Relaxed surfaces of Ru2Ge3 (Pbcn)

Miller indices refer to the conventional cell with roughly a = 11.4 Å, b = 9.2 Å, c = 5.7 Å. A slab's termination, or an adsorbate's site, needn't be the most stable one. Unless it was free, the lattice is the bulk crystal's, which may come from another functional.

A (021) slab (48 Ge and 32 Ru atoms), relaxed in RPBE with the first 36 atoms held:
80
Lattice="11.6216 0 0 0 14.9199 0 0 0 21.5378" pbc="T T F"
Ru 0 2.249 9.327
Ru 5.811 9.709 9.327
Ru 2.869 5.882 9.373
Ru 8.752 5.955 9.431
Ru 2.941 13.342 9.373
Ru 8.68 13.415 9.431
Ru 5.811 2.093 9.52
Ru 0 9.553 9.52
Ge 3.807 0.686 9.759
Ge 2.004 8.146 9.759
Ge 10.039 0.546 10.028
Ge 7.394 8.006 10.028
Ge 10.039 3.976 10.398
Ge 7.394 11.436 10.398
Ge 3.807 3.742 10.592
Ge 2.004 11.202 10.592
Ge 10.765 7.018 10.681
Ge 6.668 14.478 10.681
Ge 7.815 2.155 10.946
Ge 4.954 6.339 10.857
Ge 9.617 9.615 10.946
Ge 0.857 13.799 10.857
Ge 1.583 1.921 11.139
Ge 4.228 9.381 11.139
Ge 1.583 5.351 11.51
Ge 4.228 12.811 11.51
Ge 7.815 5.211 11.779
Ge 9.617 12.671 11.779
Ru 5.811 3.804 12.018
Ru 0 11.264 12.018
Ru 2.941 7.402 12.106
Ru 2.869 14.862 12.106
Ru 8.752 0.015 12.165
Ru 0 3.648 12.211
Ru 8.68 7.475 12.165
Ru 5.811 11.108 12.211
Ge 4.797 1.272 7.29
Ge 1.014 8.732 7.29
Ge 10.073 4.754 7.623
Ge 7.36 12.214 7.623
Ge 4.408 4.728 7.728
Ge 1.403 12.188 7.728
Ge 1.632 0.831 8.036
Ge 4.179 8.291 8.036
Ge 7.822 0.693 8.18
Ge 9.61 8.153 8.18
Ru 11.609 6.714 8.429
Ru 5.823 14.174 8.429
Ru 2.986 2.839 8.479
Ru 2.825 10.299 8.479
Ru 5.792 6.621 8.612
Ru 0.019 14.081 8.612
Ru 8.676 2.93 8.68
Ge 0.998 4.44 8.651
Ru 8.757 10.39 8.68
Ge 4.813 11.9 8.651
Ge 6.739 4.394 9.217
Ge 10.693 11.854 9.217
Ge 4.882 1.502 12.32
Ge 0.928 8.962 12.32
Ge 10.624 1.457 12.887
Ru 2.946 2.967 12.858
Ru 11.603 6.736 12.926
Ge 6.809 8.917 12.887
Ru 2.865 10.427 12.858
Ru 5.829 14.196 12.926
Ru 8.636 3.058 13.059
Ru 5.799 6.643 13.108
Ru 8.796 10.518 13.059
Ru 0.012 14.103 13.108
Ge 3.799 5.204 13.358
Ge 2.012 12.663 13.358
Ge 9.989 5.065 13.502
Ge 7.443 12.525 13.502
Ge 7.214 1.169 13.809
Ge 10.219 8.629 13.809
Ge 1.549 1.143 13.915
Ge 4.262 8.603 13.915
Ge 6.825 4.625 14.248
Ge 10.607 12.085 14.248

A (021) slab (48 Ge and 32 Ru atoms), relaxed in RPBE with the first 42 atoms held:
80
Lattice="11.6216 0 0 0 14.9199 0 0 0 21.5378" pbc="T T F"
Ge 4.797 1.272 6.04
Ge 1.014 8.732 6.04
Ge 10.073 4.754 6.373
Ge 7.36 12.214 6.373
Ge 4.408 4.728 6.478
Ge 1.403 12.188 6.478
Ge 1.632 0.831 6.786
Ge 4.179 8.291 6.786
Ge 7.822 0.693 6.93
Ge 9.61 8.153 6.93
Ru 2.986 2.839 7.229
Ru 11.609 6.714 7.179
Ru 2.825 10.299 7.229
Ru 5.823 14.174 7.179
Ru 8.676 2.93 7.43
Ge 0.998 4.44 7.401
Ru 5.792 6.621 7.362
Ru 8.757 10.39 7.43
Ge 4.813 11.9 7.401
Ru 0.019 14.081 7.362
Ge 6.739 4.394 7.967
Ge 10.693 11.854 7.967
Ru 0 2.249 8.077
Ru 2.869 5.882 8.123
Ru 5.811 9.709 8.077
Ru 2.941 13.342 8.123
Ru 8.752 5.955 8.181
Ru 8.68 13.415 8.181
Ru 5.811 2.093 8.27
Ru 0 9.553 8.27
Ge 3.807 0.686 8.509
Ge 2.004 8.146 8.509
Ge 10.039 0.546 8.778
Ge 7.394 8.006 8.778
Ge 10.039 3.976 9.148
Ge 7.394 11.436 9.148
Ge 3.807 3.742 9.342
Ge 2.004 11.202 9.342
Ge 10.765 7.018 9.431
Ge 6.668 14.478 9.431
Ge 4.954 6.339 9.607
Ge 0.857 13.799 9.607
Ge 7.778 2.155 9.715
Ge 9.655 9.615 9.715
Ge 1.469 1.97 9.883
Ge 4.342 9.43 9.883
Ge 1.679 5.293 10.446
Ge 4.132 12.753 10.446
Ge 7.699 5.295 10.477
Ge 9.734 12.755 10.477
Ru 2.795 0.01 10.821
Ru 3.016 7.47 10.821
Ru 8.718 0.054 10.899
Ru 5.765 3.796 10.865
Ru 8.714 7.514 10.899
Ru 0.046 11.256 10.865
Ge 4.805 1.514 11.093
Ru 11.473 3.699 11.058
Ge 1.006 8.974 11.093
Ru 5.959 11.159 11.058
Ru 2.857 3.051 11.577
Ru 2.954 10.511 11.577
Ge 10.544 1.501 11.711
Ru 0.001 6.771 11.679
Ge 6.888 8.961 11.711
Ru 5.809 14.231 11.679
Ru 8.586 3.124 11.807
Ru 8.847 10.584 11.807
Ru 5.835 6.691 11.853
Ru 11.598 14.151 11.853
Ge 3.881 5.223 12.159
Ge 9.844 5.23 12.177
Ge 1.93 12.683 12.159
Ge 7.589 12.69 12.177
Ge 7.132 1.268 12.527
Ge 10.301 8.727 12.527
Ge 1.507 1.21 12.652
Ge 4.304 8.67 12.652
Ge 6.874 4.704 13.039
Ge 10.559 12.164 13.039

A (021) slab with H added as an adsorbate (48 Ge, 1 H and 32 Ru atoms), relaxed in RPBE with the first 42 atoms held:
81
Lattice="11.6216 0 0 0 14.9199 0 0 0 21.5378" pbc="T T F"
Ge 4.797 1.272 6.04
Ge 1.014 8.732 6.04
Ge 10.073 4.754 6.373
Ge 7.36 12.214 6.373
Ge 4.408 4.728 6.478
Ge 1.403 12.188 6.478
Ge 1.632 0.831 6.786
Ge 4.179 8.291 6.786
Ge 7.822 0.693 6.93
Ge 9.61 8.153 6.93
Ru 2.986 2.839 7.229
Ru 11.609 6.714 7.179
Ru 2.825 10.299 7.229
Ru 5.823 14.174 7.179
Ru 8.676 2.93 7.43
Ge 0.998 4.44 7.401
Ru 5.792 6.621 7.362
Ru 8.757 10.39 7.43
Ge 4.813 11.9 7.401
Ru 0.019 14.081 7.362
Ge 6.739 4.394 7.967
Ge 10.693 11.854 7.967
Ru 0 2.249 8.077
Ru 2.869 5.882 8.123
Ru 5.811 9.709 8.077
Ru 2.941 13.342 8.123
Ru 8.752 5.955 8.181
Ru 8.68 13.415 8.181
Ru 5.811 2.093 8.27
Ru 0 9.553 8.27
Ge 3.807 0.686 8.509
Ge 2.004 8.146 8.509
Ge 10.039 0.546 8.778
Ge 7.394 8.006 8.778
Ge 10.039 3.976 9.148
Ge 7.394 11.436 9.148
Ge 3.807 3.742 9.342
Ge 2.004 11.202 9.342
Ge 10.765 7.018 9.431
Ge 6.668 14.478 9.431
Ge 4.954 6.339 9.607
Ge 0.857 13.799 9.607
Ge 7.779 2.152 9.714
Ge 9.652 9.607 9.713
Ge 1.465 1.967 9.885
Ge 4.34 9.398 9.89
Ge 4.154 12.785 10.372
Ge 1.671 5.285 10.454
Ge 7.699 5.297 10.477
Ge 9.748 12.741 10.481
Ru 2.795 0.001 10.821
Ru 3.002 7.459 10.808
Ru 8.715 0.045 10.897
Ru 5.766 3.798 10.861
Ru 8.698 7.521 10.905
Ru 0.08 11.238 10.881
Ge 4.8 1.521 11.103
Ru 11.464 3.698 11.064
Ge 1.004 8.954 11.122
Ru 5.917 11.154 11.066
Ru 2.853 3.044 11.578
Ru 3.015 10.509 11.63
Ge 10.544 1.493 11.709
Ru 11.612 6.763 11.683
Ge 6.841 8.96 11.723
Ru 5.8 14.241 11.682
Ru 8.58 3.12 11.809
Ru 8.847 10.568 11.801
Ru 5.814 6.691 11.866
Ru 11.599 14.143 11.854
Ge 1.951 12.692 12.147
Ge 3.87 5.212 12.161
Ge 9.838 5.221 12.194
Ge 7.571 12.671 12.15
H 4.549 10.963 12.371
Ge 7.135 1.264 12.521
Ge 10.286 8.712 12.552
Ge 1.507 1.203 12.66
Ge 4.122 8.464 12.789
Ge 6.87 4.703 13.036
Ge 10.572 12.144 13.038

A (021) slab with H added as an adsorbate (48 Ge, 1 H and 32 Ru atoms), relaxed in RPBE with the first 42 atoms held:
81
Lattice="11.6216 0 0 0 14.9199 0 0 0 21.5378" pbc="T T F"
Ge 4.797 1.272 6.04
Ge 1.014 8.732 6.04
Ge 10.073 4.754 6.373
Ge 7.36 12.214 6.373
Ge 4.408 4.728 6.478
Ge 1.403 12.188 6.478
Ge 1.632 0.831 6.786
Ge 4.179 8.291 6.786
Ge 7.822 0.693 6.93
Ge 9.61 8.153 6.93
Ru 2.986 2.839 7.229
Ru 11.609 6.714 7.179
Ru 2.825 10.299 7.229
Ru 5.823 14.174 7.179
Ru 8.676 2.93 7.43
Ge 0.998 4.44 7.401
Ru 5.792 6.621 7.362
Ru 8.757 10.39 7.43
Ge 4.813 11.9 7.401
Ru 0.019 14.081 7.362
Ge 6.739 4.394 7.967
Ge 10.693 11.854 7.967
Ru 0 2.249 8.077
Ru 2.869 5.882 8.123
Ru 5.811 9.709 8.077
Ru 2.941 13.342 8.123
Ru 8.752 5.955 8.181
Ru 8.68 13.415 8.181
Ru 5.811 2.093 8.27
Ru 0 9.553 8.27
Ge 3.807 0.686 8.509
Ge 2.004 8.146 8.509
Ge 10.039 0.546 8.778
Ge 7.394 8.006 8.778
Ge 10.039 3.976 9.148
Ge 7.394 11.436 9.148
Ge 3.807 3.742 9.342
Ge 2.004 11.202 9.342
Ge 10.765 7.018 9.431
Ge 6.668 14.478 9.431
Ge 4.954 6.339 9.607
Ge 0.857 13.799 9.607
Ge 7.777 2.156 9.715
Ge 9.649 9.615 9.715
Ge 1.463 1.969 9.886
Ge 4.326 9.415 9.877
Ge 1.67 5.286 10.443
Ge 4.114 12.752 10.434
Ge 7.697 5.299 10.48
Ge 9.736 12.748 10.466
Ru 2.801 0.008 10.821
Ru 2.999 7.461 10.811
Ru 8.715 0.054 10.895
Ru 5.763 3.796 10.87
Ru 8.716 7.511 10.896
Ru 0.053 11.26 10.86
Ge 4.804 1.518 11.101
Ru 11.466 3.699 11.062
Ge 0.996 8.974 11.104
Ru 5.884 11.115 11.108
Ru 2.853 3.047 11.577
Ru 2.951 10.503 11.588
Ge 10.542 1.498 11.719
Ru 11.62 6.773 11.678
Ge 6.886 8.949 11.733
Ru 5.802 14.23 11.677
Ru 8.581 3.121 11.809
Ru 8.86 10.577 11.808
Ru 5.827 6.68 11.864
Ru 11.597 14.149 11.851
Ge 3.872 5.218 12.156
Ge 9.84 5.232 12.186
Ge 1.919 12.674 12.169
Ge 7.612 12.692 12.155
Ge 7.132 1.263 12.527
Ge 10.289 8.715 12.564
Ge 1.508 1.2 12.653
Ge 4.273 8.634 12.668
H 5.64 11.306 12.698
Ge 6.877 4.701 13.043
Ge 10.563 12.154 13.034

A (021) slab with H added as an adsorbate (48 Ge, 1 H and 32 Ru atoms), relaxed in RPBE with the first 42 atoms held:
81
Lattice="11.6216 0 0 0 14.9199 0 0 0 21.5378" pbc="T T F"
Ge 4.797 1.272 6.04
Ge 1.014 8.732 6.04
Ge 10.073 4.754 6.373
Ge 7.36 12.214 6.373
Ge 4.408 4.728 6.478
Ge 1.403 12.188 6.478
Ge 1.632 0.831 6.786
Ge 4.179 8.291 6.786
Ge 7.822 0.693 6.93
Ge 9.61 8.153 6.93
Ru 2.986 2.839 7.229
Ru 11.609 6.714 7.179
Ru 2.825 10.299 7.229
Ru 5.823 14.174 7.179
Ru 8.676 2.93 7.43
Ge 0.998 4.44 7.401
Ru 5.792 6.621 7.362
Ru 8.757 10.39 7.43
Ge 4.813 11.9 7.401
Ru 0.019 14.081 7.362
Ge 6.739 4.394 7.967
Ge 10.693 11.854 7.967
Ru 0 2.249 8.077
Ru 2.869 5.882 8.123
Ru 5.811 9.709 8.077
Ru 2.941 13.342 8.123
Ru 8.752 5.955 8.181
Ru 8.68 13.415 8.181
Ru 5.811 2.093 8.27
Ru 0 9.553 8.27
Ge 3.807 0.686 8.509
Ge 2.004 8.146 8.509
Ge 10.039 0.546 8.778
Ge 7.394 8.006 8.778
Ge 10.039 3.976 9.148
Ge 7.394 11.436 9.148
Ge 3.807 3.742 9.342
Ge 2.004 11.202 9.342
Ge 10.765 7.018 9.431
Ge 6.668 14.478 9.431
Ge 4.954 6.339 9.607
Ge 0.857 13.799 9.607
Ge 7.768 2.155 9.719
Ge 9.654 9.613 9.715
Ge 1.474 1.961 9.875
Ge 4.343 9.425 9.878
Ge 1.675 5.291 10.447
Ge 7.695 5.294 10.475
Ge 4.157 12.761 10.461
Ge 9.714 12.755 10.479
Ru 2.806 0.012 10.823
Ru 3.014 7.469 10.82
Ru 8.708 0.053 10.887
Ru 5.76 3.794 10.869
Ru 8.715 7.512 10.896
Ru 0.039 11.26 10.863
Ge 4.82 1.518 11.122
Ru 11.471 3.694 11.058
Ge 1 8.974 11.096
Ru 5.957 11.137 11.068
Ru 2.852 3.049 11.571
Ru 2.951 10.511 11.566
Ge 10.531 1.499 11.715
Ru 11.62 6.77 11.678
Ge 6.893 8.948 11.722
Ru 8.582 3.112 11.808
Ru 8.84 10.589 11.803
Ru 5.829 14.26 11.788
Ru 5.835 6.682 11.857
Ru 11.599 14.15 11.852
Ge 1.919 12.671 12.15
Ge 3.884 5.216 12.159
Ge 9.837 5.226 12.173
Ge 7.578 12.689 12.236
Ge 10.291 8.724 12.538
Ge 1.498 1.218 12.641
Ge 7.146 1.257 12.605
Ge 4.317 8.684 12.641
H 4.751 13.808 12.932
Ge 6.873 4.687 13.035
Ge 10.549 12.164 13.032

A (021) slab with S added as an adsorbate (48 Ge, 32 Ru and 1 S atoms), relaxed in RPBE with the first 42 atoms held:
81
Lattice="11.6216 0 0 0 14.9199 0 0 0 21.5378" pbc="T T F"
Ge 4.797 1.272 6.04
Ge 1.014 8.732 6.04
Ge 10.073 4.754 6.373
Ge 7.36 12.214 6.373
Ge 4.408 4.728 6.478
Ge 1.403 12.188 6.478
Ge 1.632 0.831 6.786
Ge 4.179 8.291 6.786
Ge 7.822 0.693 6.93
Ge 9.61 8.153 6.93
Ru 2.986 2.839 7.229
Ru 11.609 6.714 7.179
Ru 2.825 10.299 7.229
Ru 5.823 14.174 7.179
Ru 8.676 2.93 7.43
Ge 0.998 4.44 7.401
Ru 5.792 6.621 7.362
Ru 8.757 10.39 7.43
Ge 4.813 11.9 7.401
Ru 0.019 14.081 7.362
Ge 6.739 4.394 7.967
Ge 10.693 11.854 7.967
Ru 0 2.249 8.077
Ru 2.869 5.882 8.123
Ru 5.811 9.709 8.077
Ru 2.941 13.342 8.123
Ru 8.752 5.955 8.181
Ru 8.68 13.415 8.181
Ru 5.811 2.093 8.27
Ru 0 9.553 8.27
Ge 3.807 0.686 8.509
Ge 2.004 8.146 8.509
Ge 10.039 0.546 8.778
Ge 7.394 8.006 8.778
Ge 10.039 3.976 9.148
Ge 7.394 11.436 9.148
Ge 3.807 3.742 9.342
Ge 2.004 11.202 9.342
Ge 10.765 7.018 9.431
Ge 6.668 14.478 9.431
Ge 4.954 6.339 9.607
Ge 0.857 13.799 9.607
Ge 7.788 2.139 9.706
Ge 9.677 9.607 9.732
Ge 1.452 1.943 9.913
Ge 4.345 9.421 9.882
Ge 1.635 5.347 10.242
Ge 7.663 5.281 10.452
Ge 9.762 12.735 10.479
Ge 4.133 12.751 10.466
Ru 2.8 0.032 10.838
Ru 3.029 7.453 10.831
Ru 8.733 0.039 10.894
Ru 5.707 3.794 10.894
Ru 8.756 7.487 10.906
Ru 0.061 11.189 10.916
Ru 11.512 3.658 11.099
Ru 5.964 11.157 11.064
Ge 4.771 1.523 11.165
Ge 1.007 8.915 11.185
Ru 2.956 10.5 11.571
Ru 2.676 3.193 11.702
Ru 0.046 6.62 11.739
Ge 6.924 8.965 11.705
Ru 5.815 14.238 11.686
Ge 10.552 1.474 11.768
Ru 8.577 3.114 11.79
Ru 5.874 6.703 11.834
Ru 8.87 10.556 11.816
Ru 11.609 14.125 11.864
Ge 3.89 5.308 12.102
Ge 9.668 5.315 12.199
Ge 1.927 12.659 12.168
Ge 7.604 12.676 12.159
Ge 7.159 1.253 12.542
Ge 10.331 8.663 12.642
Ge 4.342 8.705 12.66
Ge 1.618 1.048 12.774
S 1.009 4.557 12.887
Ge 10.564 12.131 13.049
Ge 6.83 4.673 13.06

A (021) slab with S added as an adsorbate (48 Ge, 32 Ru and 1 S atoms), relaxed in RPBE with the first 42 atoms held:
81
Lattice="11.6216 0 0 0 14.9199 0 0 0 21.5378" pbc="T T F"
Ge 4.797 1.272 6.04
Ge 1.014 8.732 6.04
Ge 10.073 4.754 6.373
Ge 7.36 12.214 6.373
Ge 4.408 4.728 6.478
Ge 1.403 12.188 6.478
Ge 1.632 0.831 6.786
Ge 4.179 8.291 6.786
Ge 7.822 0.693 6.93
Ge 9.61 8.153 6.93
Ru 2.986 2.839 7.229
Ru 11.609 6.714 7.179
Ru 2.825 10.299 7.229
Ru 5.823 14.174 7.179
Ru 8.676 2.93 7.43
Ge 0.998 4.44 7.401
Ru 5.792 6.621 7.362
Ru 8.757 10.39 7.43
Ge 4.813 11.9 7.401
Ru 0.019 14.081 7.362
Ge 6.739 4.394 7.967
Ge 10.693 11.854 7.967
Ru 0 2.249 8.077
Ru 2.869 5.882 8.123
Ru 5.811 9.709 8.077
Ru 2.941 13.342 8.123
Ru 8.752 5.955 8.181
Ru 8.68 13.415 8.181
Ru 5.811 2.093 8.27
Ru 0 9.553 8.27
Ge 3.807 0.686 8.509
Ge 2.004 8.146 8.509
Ge 10.039 0.546 8.778
Ge 7.394 8.006 8.778
Ge 10.039 3.976 9.148
Ge 7.394 11.436 9.148
Ge 3.807 3.742 9.342
Ge 2.004 11.202 9.342
Ge 10.765 7.018 9.431
Ge 6.668 14.478 9.431
Ge 4.954 6.339 9.607
Ge 0.857 13.799 9.607
Ge 7.774 2.153 9.712
Ge 9.648 9.602 9.707
Ge 1.536 1.966 9.85
Ge 4.343 9.424 9.873
Ge 1.664 5.336 10.383
Ge 7.69 5.283 10.468
Ge 4.11 12.742 10.49
Ge 9.716 12.735 10.467
Ru 2.814 0.021 10.835
Ru 3.019 7.479 10.815
Ru 8.698 0.031 10.886
Ru 5.739 3.787 10.881
Ru 8.716 7.506 10.895
Ru 0.032 11.243 10.857
Ru 11.569 3.616 11.131
Ge 1.002 8.968 11.096
Ru 5.956 11.154 11.062
Ge 4.801 1.526 11.159
Ru 2.857 3.154 11.618
Ru 2.964 10.493 11.577
Ge 10.508 1.45 11.672
Ru 0.005 6.766 11.68
Ge 6.887 8.959 11.712
Ru 5.801 14.232 11.679
Ru 8.577 3.107 11.796
Ru 8.844 10.576 11.8
Ru 5.849 6.692 11.852
Ru 11.574 14.099 11.859
Ge 9.834 5.216 12.151
Ge 3.859 5.31 12.156
Ge 1.823 12.547 12.218
Ge 7.579 12.689 12.18
Ge 10.292 8.722 12.53
Ge 7.147 1.242 12.582
Ge 1.535 0.945 12.712
Ge 4.317 8.671 12.665
Ge 6.865 4.685 13.028
Ge 10.506 12.138 13.063
S 1.105 3.183 13.228
